Relaxed point defects in YCuOS (P4/nmm)

Each is one defect in a periodic cell, named by the atoms that it adds and removes. Nearby atoms may have rearranged, and its site needn't be the most stable one. Unless it was free, the lattice is the bulk crystal's, which may come from another functional.

Y in place of one O atom (Cu16O15S16Y17, charge +1, atomic moments summing to 1.5 μB), loosely relaxed in r2SCAN:
64
Lattice="-7.6178 -7.6178 0 7.6178 -7.6178 0 0 -7.6178 8.3499" pbc="T T T"
O -4.764 -10.471 0.028
O 2.857 -10.473 0.044
O -2.873 -8.498 0.039
O -2.905 -12.366 0.091
O -0.959 -10.456 0.068
O 0.956 -8.59 0.136
O 4.717 -8.585 0.083
O -0.918 -6.669 0.132
O 2.852 -6.668 0.133
O -2.874 -4.836 0.05
O 0.956 -4.748 0.145
O -0.957 -2.876 0.052
Y 0.969 -10.571 1.132
Y 0.967 -2.751 1.118
Y 4.748 -10.51 1.24
Y -2.881 -10.431 1.238
Y 4.807 -6.666 1.174
Y 0.868 -14.283 1.261
Y -2.802 -6.667 1.279
Y 0.966 -6.668 1.279
S 2.786 -12.495 2.637
S -4.843 -8.482 2.644
S -0.878 -16.15 2.685
S -0.875 -12.429 2.683
S 3.029 -8.777 2.732
S -1.149 -8.7 2.719
S -1.13 -4.623 2.739
S -4.579 -12.187 2.754
S 0.96 -6.699 4.034
Cu 2.906 -10.656 4.131
Cu -0.847 -10.489 4.128
Cu -0.92 -18.044 4.184
Cu 0.961 -16.178 4.222
Cu -2.799 -16.139 4.179
Cu -0.858 -14.296 4.167
Cu 2.8 -14.318 4.2
Cu -2.714 -12.352 4.166
Cu 0.977 -12.449 4.194
Cu 4.679 -12.426 4.17
Cu -4.708 -10.297 4.177
Cu -2.875 -8.526 4.228
Cu -6.503 -12.063 4.26
Cu 1.184 -8.899 4.33
Cu -4.48 -14.144 4.54
Cu -1.227 -6.602 4.468
S -2.826 -10.472 5.631
S 4.769 -10.497 5.629
S 0.946 -17.994 5.701
S -2.608 -14.294 5.684
S 0.964 -14.297 5.741
S 4.557 -14.289 5.714
S 0.947 -10.628 5.687
Y -6.709 -14.282 6.521
Y -4.558 -16.366 7.1
Y -4.564 -12.179 7.106
Y -1.162 -19.841 7.22
Y -1.16 -8.722 7.212
Y 2.81 -16.155 7.308
Y -0.91 -16.147 7.313
Y -0.911 -12.43 7.314
Y 2.808 -12.417 7.31
O 1.013 -20.145 8.149
O 1.01 -8.428 8.127
O 6.666 -14.284 8.206

Y in place of one O atom (Cu16O15S16Y17, charge +3), loosely relaxed in r2SCAN:
64
Lattice="-7.6178 -7.6178 0 7.6178 -7.6178 0 0 -7.6178 8.3499" pbc="T T T"
O -4.755 -10.464 0.004
O 2.863 -10.479 0.023
O -2.9 -8.446 0.037
O -2.905 -4.882 0.036
O -0.949 -2.848 0.044
O -2.915 -12.357 0.099
O -0.953 -10.477 0.06
O 4.696 -8.588 0.105
O 2.849 -6.663 0.137
O 0.963 -8.591 0.16
O -0.885 -6.663 0.162
O 0.965 -4.736 0.162
Y 0.992 -10.557 1.134
Y 0.996 -2.755 1.117
Y -2.889 -10.422 1.25
Y 4.764 -6.659 1.208
Y 4.736 -10.522 1.252
Y -2.696 -6.664 1.349
Y 0.997 -6.658 1.324
Y 0.786 -14.28 1.37
S 2.788 -12.513 2.624
S -4.837 -8.453 2.631
S -0.868 -16.162 2.677
S -0.875 -12.404 2.675
S 3.019 -8.78 2.746
S -1.103 -8.676 2.748
S -4.587 -12.173 2.755
S -1.109 -4.641 2.757
Cu -0.817 -14.29 4.108
Cu -6.641 -12.007 4.122
Cu 2.86 -10.648 4.148
Cu -0.922 -10.549 4.145
S 1.028 -6.664 4.125
Cu -0.959 -17.99 4.174
Cu 0.966 -16.185 4.248
Cu -2.8 -16.124 4.154
Cu 2.789 -14.31 4.233
Cu 4.661 -12.453 4.155
Cu -2.769 -12.423 4.156
Cu 0.98 -12.427 4.215
Cu -4.75 -10.314 4.164
Cu 1.022 -8.922 4.165
Cu -2.924 -8.518 4.177
Cu -1.184 -6.649 4.491
Cu -4.468 -14.243 4.72
S 4.788 -10.532 5.596
S -2.818 -10.44 5.596
S 0.956 -18.026 5.7
S -2.507 -14.294 5.661
S 0.972 -14.287 5.743
S 4.575 -14.293 5.717
S 0.957 -10.571 5.675
Y -6.73 -14.29 6.613
Y -4.481 -16.456 7.014
Y -4.503 -12.101 7.025
Y -1.225 -19.845 7.218
Y -1.244 -8.715 7.216
Y -0.886 -16.134 7.325
Y 2.792 -16.134 7.302
Y -0.888 -12.432 7.325
Y 2.795 -12.431 7.299
O 1.117 -20.265 8.073
O -6.499 -15.925 8.071
O 6.662 -14.283 8.251

Y in place of one O atom (Cu16O15S16Y17, charge +5), loosely relaxed in r2SCAN:
64
Lattice="-7.6178 -7.6178 0 7.6178 -7.6178 0 0 -7.6178 8.3499" pbc="T T T"
O -2.759 -12.464 0.019
O -0.873 -10.538 0.027
O 2.968 -10.303 0.041
O -2.91 -8.567 0.011
O 0.981 -8.553 0.046
O 4.856 -8.499 0.018
O -0.942 -6.669 0.033
O -2.926 -4.783 0.003
O -0.886 -2.809 0.035
O 2.881 -6.668 0.137
O 0.976 -4.783 0.052
O 2.973 -3.041 0.055
Y 1.061 -10.464 1.121
Y 1.053 -2.868 1.125
Y -2.762 -10.535 1.218
Y 4.843 -10.424 1.215
Y -2.732 -6.671 1.194
Y 0.957 -6.667 1.239
Y 4.807 -6.672 1.201
Y 0.678 -14.263 1.832
S -4.875 -8.45 2.64
S 2.744 -12.467 2.653
S -1.016 -8.636 2.673
S -1.021 -4.681 2.675
S -4.731 -12.34 2.754
S 2.869 -8.581 2.756
S -1.038 -16.114 2.855
S -1.038 -12.435 2.858
Cu -1.383 -6.665 3.845
Cu -4.759 -10.384 4.042
Cu -0.865 -18.072 4.108
Cu 4.614 -12.419 4.059
Cu -6.645 -12.194 4.09
Cu -0.85 -10.466 4.101
Cu 2.86 -10.536 4.056
Cu 0.982 -8.718 4.123
Cu -3 -8.537 4.069
Cu 2.705 -6.63 4.192
Cu -2.925 -16.155 4.256
Cu 0.979 -16.187 4.28
Cu 2.763 -14.279 4.3
Cu -2.92 -12.426 4.264
Cu 0.974 -12.37 4.271
Cu -1.135 -14.286 4.395
S 0.498 -6.637 5.098
S 4.87 -10.61 5.522
S -2.741 -10.362 5.517
S 1.004 -18.037 5.635
S 4.655 -14.292 5.638
S 0.998 -10.522 5.639
S 0.813 -14.278 5.679
S -3.328 -14.305 5.853
Y -4.46 -11.779 6.946
Y -4.445 -16.803 6.961
Y -0.993 -19.953 7.163
Y 2.889 -16.044 7.241
Y 2.884 -12.531 7.246
Y -0.989 -8.638 7.168
Y -0.877 -16.199 7.281
Y -6.035 -14.302 7.279
Y -0.885 -12.379 7.282
O 1.282 -20.073 8.191
O -6.353 -16.149 8.178
O -0.605 -21.908 8.318

Y in place of one O atom (Cu16O15S16Y17, charge +2, atomic moments summing to 0.6 μB), loosely relaxed in r2SCAN:
64
Lattice="-7.6178 -7.6178 0 7.6178 -7.6178 0 0 -7.6178 8.3499" pbc="T T T"
O -4.757 -10.467 0.022
O 2.859 -10.473 0.042
O -2.871 -8.489 0.048
O -2.882 -4.841 0.046
O -0.955 -2.859 0.046
O -2.9 -12.364 0.086
O -0.954 -10.464 0.068
O 4.705 -8.586 0.088
O -0.908 -6.663 0.142
O 2.85 -6.664 0.134
O 0.958 -8.59 0.151
O 0.959 -4.738 0.152
Y 0.973 -10.568 1.137
Y 0.975 -2.746 1.111
Y -2.877 -10.435 1.246
Y 4.794 -6.66 1.182
Y 0.839 -14.28 1.309
Y 4.747 -10.508 1.252
Y -2.769 -6.667 1.298
Y 0.975 -6.66 1.297
S 2.784 -12.503 2.63
S -4.849 -8.474 2.634
S -0.879 -16.146 2.679
S -0.877 -12.424 2.681
S 3.027 -8.773 2.739
S -1.137 -8.691 2.736
S -1.121 -4.622 2.747
S -4.585 -12.198 2.763
Cu 2.901 -10.662 4.134
Cu -0.851 -10.497 4.134
S 0.961 -6.69 4.076
Cu -0.926 -18.021 4.176
Cu 0.96 -16.178 4.227
Cu -2.792 -16.139 4.174
Cu -0.857 -14.296 4.159
Cu 2.792 -14.317 4.204
Cu -2.72 -12.369 4.169
Cu 0.976 -12.445 4.197
Cu 4.677 -12.438 4.164
Cu -6.559 -12.05 4.232
Cu -4.725 -10.304 4.156
Cu -2.896 -8.524 4.21
Cu 1.173 -8.904 4.307
Cu -4.482 -14.177 4.542
Cu -1.223 -6.618 4.468
S -2.831 -10.464 5.614
S 4.779 -10.509 5.617
S 0.953 -17.998 5.699
S -2.612 -14.295 5.685
S 0.955 -14.295 5.744
S 4.56 -14.293 5.712
S 0.95 -10.62 5.685
Y -6.713 -14.312 6.556
Y -4.514 -16.404 7.076
Y -4.54 -12.138 7.09
Y -1.161 -19.843 7.219
Y -1.209 -8.725 7.209
Y -0.898 -16.143 7.321
Y 2.796 -16.144 7.307
Y -0.901 -12.428 7.317
Y 2.807 -12.42 7.306
O 1.04 -20.182 8.115
O -6.575 -16 8.086
O 6.669 -14.293 8.213

Y in place of one O atom (Cu16O15S16Y17, charge +4, atomic moments summing to 0.7 μB), loosely relaxed in r2SCAN:
64
Lattice="-7.6178 -7.6178 0 7.6178 -7.6178 0 0 -7.6178 8.3499" pbc="T T T"
O -4.752 -10.474 0.01
O 2.871 -10.472 0.021
O -2.907 -8.452 0.045
O -2.91 -4.88 0.046
O -2.902 -12.352 0.086
O -0.945 -10.472 0.071
O 0.969 -8.588 0.15
O 4.715 -8.595 0.091
O 2.862 -6.666 0.123
O -0.941 -2.86 0.064
O -0.887 -6.666 0.161
O 0.969 -4.746 0.159
Y 1.001 -10.536 1.15
Y 1.002 -2.783 1.142
Y 4.784 -6.661 1.178
Y 4.738 -10.519 1.266
Y -2.883 -10.424 1.262
Y 1.007 -6.665 1.32
Y 0.792 -14.28 1.435
Y -2.692 -6.667 1.352
S 2.779 -12.511 2.64
S -4.845 -8.45 2.644
S -0.881 -16.142 2.682
S -0.884 -12.421 2.678
S 3.006 -8.769 2.742
S -1.097 -8.686 2.744
S -4.597 -12.187 2.751
S -1.101 -4.636 2.756
Cu 4.655 -12.434 4.15
Cu -6.623 -12.01 4.123
Cu 2.853 -10.638 4.146
Cu -0.912 -10.55 4.143
S 0.989 -6.667 4.144
Cu -0.946 -17.989 4.161
Cu -2.803 -16.135 4.155
Cu -0.866 -14.289 4.172
Cu -2.764 -12.407 4.156
Cu 0.966 -12.426 4.227
Cu -4.75 -10.312 4.155
Cu 1.026 -8.915 4.189
Cu -2.927 -8.524 4.167
Cu 0.96 -16.18 4.262
Cu 2.805 -14.304 4.262
Cu -1.21 -6.642 4.397
Cu -4.49 -14.235 4.566
S 4.789 -10.525 5.584
S -2.816 -10.44 5.584
S 0.95 -18.039 5.7
S -2.627 -14.294 5.685
S 0.953 -14.289 5.74
S 4.637 -14.294 5.71
S 0.95 -10.566 5.686
Y -6.754 -14.283 6.683
Y -4.481 -16.488 7.023
Y -4.491 -12.074 7.03
Y -1.227 -19.797 7.206
Y -1.233 -8.768 7.211
Y -0.887 -16.133 7.33
Y 2.799 -16.134 7.294
Y -0.887 -12.437 7.332
Y 2.795 -12.435 7.294
O 1.165 -20.284 8.084
O -6.466 -15.909 8.075
O 6.692 -14.281 8.173

Y in place of one S atom (Cu16O16S15Y17, charge +1, atomic moments summing to 1.5 μB), loosely relaxed in r2SCAN:
64
Lattice="-7.6178 -7.6178 0 7.6178 -7.6178 0 0 -7.6178 8.3499" pbc="T T T"
O -4.743 -10.446 0.005
O -2.88 -8.583 0.003
O 4.785 -8.581 0.002
O -0.97 -2.827 0.006
O -0.939 -14.281 0.066
O 0.952 -12.383 0.08
O -6.667 -8.56 0.068
O -4.776 -6.663 0.065
Y 0.952 -10.403 1.057
Y -2.812 -6.659 1.071
Y 4.715 -6.657 1.073
Y 0.953 -2.904 1.075
Y -2.852 -10.477 1.196
Y 4.755 -10.476 1.196
Y 0.952 -14.279 1.283
Y 0.953 -6.643 1.337
S -4.816 -12.44 2.611
S -0.89 -8.509 2.608
S 2.795 -8.509 2.609
S -0.899 -4.821 2.611
S -0.965 -16.201 2.745
S -0.998 -12.354 2.734
S 2.9 -12.357 2.733
S -4.749 -8.58 2.746
Cu -0.858 -18.085 4.09
Cu -2.877 -12.449 4.118
Cu 4.78 -12.448 4.116
Cu -4.853 -10.466 4.091
Cu -0.867 -10.491 4.101
Cu 2.774 -10.493 4.1
Cu 0.954 -8.553 4.128
Cu -2.836 -8.512 4.081
Cu 4.743 -8.515 4.083
Cu -0.905 -6.672 4.145
Cu 0.953 -4.796 4.107
Cu 2.811 -6.672 4.151
Cu 0.954 -16.018 4.449
Cu -0.819 -14.267 4.47
Cu 2.725 -14.266 4.469
Cu 0.953 -12.519 4.494
S -2.853 -10.472 5.495
S 4.756 -10.473 5.495
S 0.953 -18.241 5.593
S -2.994 -14.297 5.595
S 4.902 -14.296 5.594
S 0.954 -10.343 5.602
S 0.952 -6.669 5.657
Y 0.958 -14.295 6.772
Y -1.173 -16.395 7.071
Y 3.076 -16.394 7.069
Y -1.157 -12.161 7.077
Y 3.057 -12.163 7.077
Y -0.893 -20.053 7.234
Y -4.816 -16.129 7.24
Y -4.82 -12.436 7.233
Y -0.897 -8.511 7.238
O 0.952 -16.143 8.046
O -0.909 -14.278 8.067
O 2.818 -14.279 8.065
O 0.95 -12.426 8.082
O -2.832 -19.98 8.338
O -0.967 -18.116 8.336
O 2.871 -18.114 8.334
O -2.882 -12.361 8.341

Y in place of one S atom (Cu16O16S15Y17, charge +3), loosely relaxed in r2SCAN:
64
Lattice="-7.6178 -7.6178 0 7.6178 -7.6178 0 0 -7.6178 8.3499" pbc="T T T"
O -0.949 -14.277 0.04
O -2.827 -12.354 0.021
O -0.97 -10.497 0.017
O 2.872 -10.498 0.019
O -4.738 -10.443 0.036
O -6.665 -8.568 0.044
O -2.889 -8.585 0.033
O 4.792 -8.584 0.032
O -4.764 -6.661 0.04
O -2.887 -4.738 0.022
O -0.974 -2.825 0.035
O 0.951 -12.377 0.051
Y 0.952 -10.416 1.07
Y -2.813 -6.656 1.084
Y 4.718 -6.659 1.082
Y 0.95 -2.893 1.09
Y 0.951 -14.278 1.237
Y -2.85 -10.473 1.233
Y 4.757 -10.474 1.228
Y 0.947 -6.632 1.368
S -4.814 -12.44 2.629
S -0.885 -8.506 2.628
S 2.788 -8.505 2.629
S -0.899 -4.821 2.632
S -0.94 -16.176 2.78
S -0.958 -12.385 2.782
S 2.862 -12.388 2.783
S -4.772 -8.557 2.779
Cu -2.898 -12.424 4.113
Cu 4.805 -12.421 4.113
Cu -4.811 -10.507 4.087
Cu 6.72 -10.508 4.087
Cu -0.902 -10.442 4.098
Cu 2.806 -10.443 4.095
Cu -2.815 -8.535 4.082
Cu 4.719 -8.537 4.08
Cu -4.778 -14.285 4.209
Cu 0.951 -8.578 4.197
Cu -0.937 -6.667 4.204
Cu 0.956 -4.767 4.158
Cu 0.952 -16.03 4.292
Cu -0.808 -14.286 4.325
Cu 2.712 -14.287 4.323
Cu 0.952 -12.539 4.288
S -2.852 -10.473 5.515
S 4.755 -10.473 5.515
S 0.954 -18.122 5.578
S -2.868 -14.296 5.571
S 4.774 -14.295 5.571
S 0.954 -10.475 5.588
S 0.952 -6.672 5.637
Y 0.956 -14.298 6.785
Y -1.204 -16.414 7.105
Y 3.108 -16.418 7.108
Y -1.18 -12.138 7.117
Y 3.083 -12.136 7.11
Y -0.905 -20.037 7.231
Y -4.809 -16.139 7.238
Y -4.809 -12.421 7.235
Y -0.905 -8.523 7.241
O 0.952 -16.128 8.002
O -0.893 -14.278 8.028
O 2.798 -14.276 8.028
O 0.954 -12.437 8.042

Y in place of one S atom (Cu16O16S15Y17, charge +5), relaxed in r2SCAN:
64
Lattice="-7.6178 -7.6178 0 7.6178 -7.6178 0 0 -7.6178 8.3499" pbc="T T T"
O -0.962 -14.28 0.054
O -2.827 -12.355 0.057
O 0.952 -12.369 0.054
O -0.974 -10.504 0.057
O 2.88 -10.505 0.057
O -4.738 -10.441 0.061
O -6.666 -8.577 0.051
O -2.89 -8.59 0.068
O 4.794 -8.59 0.067
O -4.751 -6.662 0.055
O -2.887 -4.738 0.058
O -0.975 -2.823 0.059
Y 0.953 -10.408 1.078
Y -2.796 -6.661 1.088
Y 4.7 -6.661 1.086
Y 0.952 -2.91 1.084
Y 0.951 -14.278 1.212
Y -2.854 -10.476 1.255
Y 4.761 -10.477 1.253
Y 0.951 -6.64 1.316
S -4.824 -12.446 2.634
S -0.88 -8.496 2.634
S 2.783 -8.494 2.635
S -0.89 -4.827 2.636
S -0.911 -16.142 2.841
S -0.919 -12.408 2.842
S 2.82 -12.411 2.843
S -4.803 -8.524 2.842
Cu -4.784 -10.558 4.041
Cu 6.686 -10.556 4.043
Cu -2.945 -12.405 4.097
Cu 4.849 -12.403 4.094
Cu -0.924 -10.385 4.058
Cu 2.83 -10.386 4.054
Cu -2.772 -8.545 4.076
Cu 4.676 -8.543 4.076
Cu 0.952 -16.28 4.198
Cu -4.758 -14.278 4.209
Cu -1.029 -14.279 4.192
Cu 2.934 -14.28 4.195
Cu -6.666 -12.381 4.216
Cu 0.951 -12.309 4.207
Cu 0.95 -8.569 4.245
Cu -0.954 -6.664 4.206
S -2.854 -10.474 5.516
S 4.757 -10.471 5.517
S 0.953 -18.093 5.597
S -2.838 -14.289 5.608
S 4.746 -14.287 5.607
S 0.953 -10.492 5.599
S 0.954 -6.668 5.628
Y 0.955 -14.297 6.692
Y -1.213 -16.437 7.14
Y 3.118 -16.44 7.135
Y -1.196 -12.132 7.139
Y 3.099 -12.128 7.136
Y -0.911 -20.038 7.253
Y -4.801 -16.144 7.259
Y -4.802 -12.422 7.253
Y -0.911 -8.526 7.256
O 0.953 -16.108 7.951
O -0.86 -14.285 7.988
O 2.771 -14.285 7.977
O 0.952 -12.461 7.987

Y in place of one S atom (Cu16O16S15Y17, charge -1), loosely relaxed in r2SCAN:
64
Lattice="-7.6178 -7.6178 0 7.6178 -7.6178 0 0 -7.6178 8.3499" pbc="T T T"
O -0.925 -14.283 0.083
O 0.951 -12.398 0.098
O -6.667 -8.544 0.08
O -4.79 -6.666 0.081
Y 0.95 -10.407 1.048
Y -2.81 -6.657 1.058
Y 4.713 -6.66 1.063
Y 0.952 -2.9 1.071
Y -2.855 -10.476 1.162
Y 4.757 -10.476 1.156
Y 0.952 -14.283 1.324
Y 0.951 -6.637 1.344
S -1.037 -16.277 2.632
S -4.815 -12.445 2.595
S -1.064 -12.303 2.639
S 2.977 -12.316 2.637
S -4.7 -8.668 2.639
S -0.893 -8.516 2.586
S 2.79 -8.52 2.587
S -0.899 -4.821 2.594
Cu -0.813 -18.006 4.127
Cu -2.793 -16.08 4.11
Cu -2.817 -12.49 4.142
Cu 4.734 -12.481 4.142
Cu 2.743 -10.56 4.109
Cu -0.845 -10.544 4.112
Cu -4.884 -10.422 4.125
Cu 0.95 -8.554 4.065
Cu -2.932 -8.454 4.103
Cu -0.892 -6.681 4.078
Cu 2.795 -6.684 4.084
Cu 0.949 -4.801 4.055
Cu 0.998 -16.004 4.635
Cu -0.811 -14.248 4.651
Cu 2.733 -14.193 4.664
Cu 0.94 -12.486 4.721
S -2.852 -10.473 5.475
S 4.753 -10.473 5.476
S 0.951 -18.338 5.61
S -3.098 -14.305 5.61
S 5.008 -14.303 5.611
S 0.952 -10.237 5.614
S 0.952 -6.664 5.666
Y 0.953 -14.306 6.794
Y -1.164 -16.375 7.039
Y 3.068 -16.379 7.039
Y -1.134 -12.185 7.055
Y 3.036 -12.183 7.057
Y -0.884 -20.063 7.23
Y -4.829 -16.123 7.228
Y -4.832 -12.446 7.229
Y -0.885 -8.504 7.226
O 0.952 -16.159 8.08
O -0.921 -14.283 8.098
O 2.825 -14.286 8.099
O 0.952 -12.416 8.125
O -4.753 -18.065 8.32
O -0.961 -18.113 8.295
O 2.864 -18.114 8.296
O -2.884 -16.196 8.315
O 4.787 -16.195 8.311
O -2.882 -12.372 8.3
O 4.784 -12.372 8.303
O -0.961 -10.447 8.318

Y in place of one S atom (Cu16O16S15Y17, charge +2, atomic moments summing to 0.7 μB), loosely relaxed in r2SCAN:
64
Lattice="-7.6178 -7.6178 0 7.6178 -7.6178 0 0 -7.6178 8.3499" pbc="T T T"
O -0.969 -10.51 0.013
O 2.872 -10.51 0.015
O -4.743 -10.433 0.026
O -2.872 -8.587 0.011
O 4.776 -8.586 0.01
O -2.871 -4.739 0.001
O -0.971 -2.815 0.027
O -0.958 -14.279 0.059
O 0.951 -12.39 0.066
O -6.666 -8.552 0.058
O -4.756 -6.662 0.057
Y 0.951 -10.427 1.085
Y -2.788 -6.66 1.062
Y 4.689 -6.659 1.059
Y 0.952 -2.884 1.094
Y -2.852 -10.476 1.216
Y 4.756 -10.475 1.215
Y 0.951 -14.278 1.262
Y 0.95 -6.642 1.345
S -4.809 -12.447 2.618
S -0.895 -8.498 2.617
S 2.8 -8.498 2.618
S -0.905 -4.827 2.619
S -0.925 -16.199 2.777
S -0.951 -12.351 2.767
S 2.853 -12.358 2.768
S -4.784 -8.583 2.773
Cu -2.887 -12.423 4.1
Cu 4.792 -12.419 4.099
Cu -4.839 -10.503 4.091
Cu 2.781 -10.452 4.1
Cu 6.749 -10.503 4.093
Cu -0.877 -10.449 4.105
Cu -2.826 -8.536 4.07
Cu 0.952 -8.535 4.149
Cu 4.732 -8.54 4.067
Cu 0.954 -4.807 4.118
Cu -4.766 -14.286 4.2
Cu -0.946 -6.667 4.195
Cu 0.956 -16.035 4.413
Cu -0.807 -14.275 4.353
Cu 2.713 -14.28 4.353
Cu 0.951 -12.521 4.418
S -2.854 -10.474 5.506
S 4.758 -10.472 5.505
S 0.954 -18.246 5.602
S -2.867 -14.295 5.567
S 4.776 -14.293 5.566
S 0.955 -10.341 5.61
S 0.952 -6.668 5.643
Y 0.954 -14.294 6.77
Y -1.161 -16.428 7.089
Y 3.064 -16.431 7.087
Y -1.145 -12.132 7.094
Y 3.048 -12.129 7.093
Y -0.901 -20.048 7.235
Y -4.811 -16.133 7.239
Y -4.814 -12.43 7.236
Y -0.902 -8.515 7.239
O 0.952 -16.155 8.046
O -0.883 -14.279 8.032
O 2.788 -14.279 8.027
O 0.952 -12.415 8.079
O -2.843 -19.974 8.348

Y in place of one S atom (Cu16O16S15Y17, charge +4, atomic moments summing to 0.7 μB), loosely relaxed in r2SCAN:
64
Lattice="-7.6178 -7.6178 0 7.6178 -7.6178 0 0 -7.6178 8.3499" pbc="T T T"
O -0.956 -14.278 0.041
O -2.828 -12.356 0.039
O 0.952 -12.373 0.043
O -0.972 -10.501 0.037
O 2.877 -10.501 0.036
O -4.739 -10.441 0.049
O -6.666 -8.571 0.04
O 4.794 -8.586 0.049
O -4.758 -6.661 0.041
O -2.885 -4.738 0.041
O -0.974 -2.823 0.048
O -2.89 -8.586 0.052
Y 0.953 -10.414 1.072
Y -2.809 -6.659 1.089
Y 4.71 -6.659 1.088
Y 0.952 -2.896 1.089
Y 0.951 -14.276 1.217
Y -2.852 -10.476 1.241
Y 4.758 -10.476 1.239
Y 0.951 -6.636 1.35
S -4.819 -12.442 2.64
S -0.883 -8.503 2.637
S 2.787 -8.5 2.637
S -0.894 -4.824 2.64
S -0.923 -16.158 2.808
S -0.935 -12.398 2.811
S 2.84 -12.4 2.811
S -4.792 -8.537 2.81
Cu -2.911 -12.418 4.102
Cu 4.817 -12.417 4.099
Cu -4.802 -10.53 4.052
Cu 6.706 -10.53 4.056
Cu -0.909 -10.416 4.07
Cu 2.815 -10.417 4.064
Cu -2.804 -8.537 4.074
Cu 4.708 -8.537 4.075
Cu -4.76 -14.281 4.21
Cu -6.666 -12.385 4.195
Cu 0.951 -8.572 4.222
Cu -0.953 -6.667 4.205
Cu 0.952 -16.12 4.26
Cu -0.861 -14.284 4.274
Cu 2.764 -14.284 4.275
Cu 0.952 -12.453 4.26
S -2.852 -10.473 5.513
S 4.756 -10.473 5.514
S 0.953 -18.097 5.574
S -2.837 -14.293 5.58
S 4.745 -14.292 5.578
S 0.954 -10.491 5.582
S 0.953 -6.671 5.624
Y 0.956 -14.301 6.752
Y -1.209 -16.424 7.124
Y 3.113 -16.427 7.121
Y -1.185 -12.135 7.129
Y 3.088 -12.134 7.128
Y -0.913 -20.034 7.24
Y -4.801 -16.144 7.247
Y -4.8 -12.418 7.24
Y -0.911 -8.526 7.244
O 0.952 -16.125 7.979
O -0.878 -14.282 8.023
O 2.786 -14.282 8.016
O 0.952 -12.447 8.028

Y in place of one S atom (Cu16O16S15Y17, charge -2, atomic moments summing to 0.8 μB), loosely relaxed in r2SCAN:
64
Lattice="-7.6178 -7.6178 0 7.6178 -7.6178 0 0 -7.6178 8.3499" pbc="T T T"
O -0.928 -14.284 0.1
O 0.951 -12.399 0.114
O -6.667 -8.549 0.095
O -4.787 -6.667 0.099
Y 0.949 -10.402 1.057
Y -2.798 -6.654 1.064
Y 4.701 -6.657 1.064
Y 0.951 -2.914 1.071
Y -2.852 -10.475 1.164
Y 4.755 -10.474 1.16
Y 0.952 -14.286 1.33
Y 0.95 -6.655 1.315
S -1.033 -16.26 2.641
S -4.763 -12.394 2.581
S -1.052 -12.3 2.643
S 2.968 -12.319 2.642
S -4.708 -8.658 2.647
S -0.944 -8.566 2.573
S 2.84 -8.572 2.576
S -0.947 -4.767 2.582
Cu 0.95 -8.527 4.001
Cu -0.873 -6.679 4.02
Cu 2.78 -6.683 4.023
Cu 0.953 -4.849 4.012
Cu -0.817 -18.01 4.126
Cu -2.793 -16.082 4.123
Cu -2.808 -12.49 4.144
Cu 4.733 -12.476 4.145
Cu 2.748 -10.553 4.11
Cu -0.852 -10.532 4.117
Cu -4.875 -10.432 4.123
Cu -2.936 -8.457 4.112
Cu 1.004 -16.022 4.677
Cu -0.807 -14.275 4.665
Cu 2.728 -14.202 4.678
Cu 0.93 -12.487 4.717
S -2.855 -10.471 5.495
S 4.757 -10.471 5.496
S 0.952 -18.367 5.594
S -3.126 -14.3 5.603
S 5.032 -14.301 5.599
S 0.952 -10.212 5.601
S 0.952 -6.668 5.722
Y 0.952 -14.282 6.83
Y -1.154 -16.373 7.054
Y 3.056 -16.376 7.055
Y -1.144 -12.18 7.058
Y 3.047 -12.178 7.061
Y -0.873 -20.072 7.229
Y -4.834 -16.114 7.232
Y -4.844 -12.455 7.229
Y -0.881 -8.495 7.23
O 0.95 -16.18 8.096
O -0.95 -14.277 8.093
O 2.852 -14.279 8.094
O 0.951 -12.38 8.1
O -4.752 -18.058 8.319
O -0.957 -18.123 8.29
O 2.859 -18.124 8.293
O -2.888 -16.193 8.316
O 4.791 -16.193 8.31
O -2.893 -12.37 8.297
O 4.796 -12.371 8.298
O -0.964 -10.44 8.316

Y in place of one Cu atom (Cu15O16S16Y17, charge +2), loosely relaxed in r2SCAN:
64
Lattice="-7.6178 -7.6178 0 7.6178 -7.6178 0 0 -7.6178 8.3499" pbc="T T T"
O -4.762 -10.452 0.016
O 2.856 -10.493 0.031
O -4.762 -6.663 0.028
Y 0.893 -14.282 1.064
Y -2.845 -10.488 1.135
Y 0.929 -10.459 1.14
Y 4.782 -10.46 1.139
Y -2.8 -6.663 1.063
Y 0.971 -6.666 1.127
Y 4.74 -6.665 1.127
Y 0.937 -2.868 1.133
S -0.967 -16.192 2.694
S -4.763 -12.37 2.716
S -0.968 -12.362 2.693
S 2.855 -12.233 2.724
S -4.762 -8.701 2.713
S -0.94 -8.576 2.692
S 2.856 -8.561 2.719
S -0.942 -4.744 2.692
Cu -1.009 -14.275 4.071
Cu -0.899 -6.662 4.066
Cu 0.816 -16.34 4.159
Cu -2.866 -16.169 4.183
Y 2.858 -14.282 4.196
Cu -2.87 -12.387 4.181
Cu 0.804 -12.236 4.186
Cu 4.912 -12.237 4.194
Cu -4.764 -10.53 4.243
Cu -0.951 -10.472 4.168
Cu 6.664 -10.469 4.166
Cu 2.859 -10.4 4.246
Cu -2.708 -8.714 4.172
Cu 0.961 -8.555 4.185
Cu 2.856 -6.658 4.158
Cu 0.96 -4.773 4.177
S 0.947 -18.104 5.65
S -2.859 -14.28 5.622
S 0.795 -14.283 5.624
S 4.919 -14.281 5.626
S -2.855 -10.484 5.649
S 0.946 -10.46 5.648
S 4.765 -10.458 5.649
S 0.953 -6.663 5.621
Y -0.939 -19.982 7.21
Y -4.763 -16.168 7.214
Y -0.965 -16.204 7.209
Y -4.763 -12.397 7.218
Y -0.966 -12.366 7.208
Y -0.94 -8.588 7.21
Y 2.855 -16.253 7.277
Y 2.854 -12.325 7.279
O 0.95 -19.991 8.349
O -0.956 -18.092 8.345
O -2.857 -16.192 8.348
O 0.948 -16.191 8.347
O 4.763 -16.19 8.347
O -0.932 -14.283 8.322
O 2.856 -14.286 8.309
O 6.643 -14.283 8.322
O -2.856 -12.373 8.348
O 0.947 -12.378 8.346
O 4.763 -12.378 8.344
O -0.952 -10.475 8.344
O 0.95 -8.574 8.347
